Relaxed structures: InP/MgS on In0.25Ga0.75As(110)

Each layer is strained to the substrate's lattice, and an alloy is one quasirandom cell.

Bulk MgS, strained in its (110) plane (MgS), relaxed in r2SCAN+rVV10:
{"group": "Imm2", "cell": {"a": 3.927, "b": 4.073, "c": 5.76}, "sites": [["Mg", "2a", 0, 0, 0.2527], ["S", "2b", 0, 0.5, 0.4973]]}

A superlattice of the two layers (8 In, 8 Mg, 8 P and 8 S atoms), relaxed in r2SCAN:
32
Lattice="4.0729 0 0 0 5.76 0 0 0 32.6167" pbc="T T T"
P 2.036 4.312 0.992
In 0 0.002 1.146
P 0 1.514 3.169
In 2.036 3.004 3.156
In 0 0.106 5.281
P 2.036 4.384 5.284
P 0 1.505 7.397
In 2.036 2.985 7.399
In 0 0.105 9.511
P 2.037 4.385 9.514
P 0 1.504 11.626
In 2.037 2.986 11.629
P 2.037 4.394 13.742
In 0 0.124 13.754
In 2.037 2.882 15.765
P 0 1.432 15.918
S 2.037 4.292 17.93
Mg 0 5.693 17.921
S 0 1.39 19.892
Mg 2.036 2.776 19.868
S 2.036 4.267 21.819
Mg 0 5.667 21.838
S 0 1.391 23.791
Mg 2.036 2.791 23.78
S 2.036 4.271 25.736
Mg 0 5.671 25.747
S 0 1.387 27.708
Mg 2.036 2.787 27.688
S 2.036 4.27 29.635
Mg 0 5.656 29.659
S 0 1.412 31.597
Mg 2.036 2.813 31.606
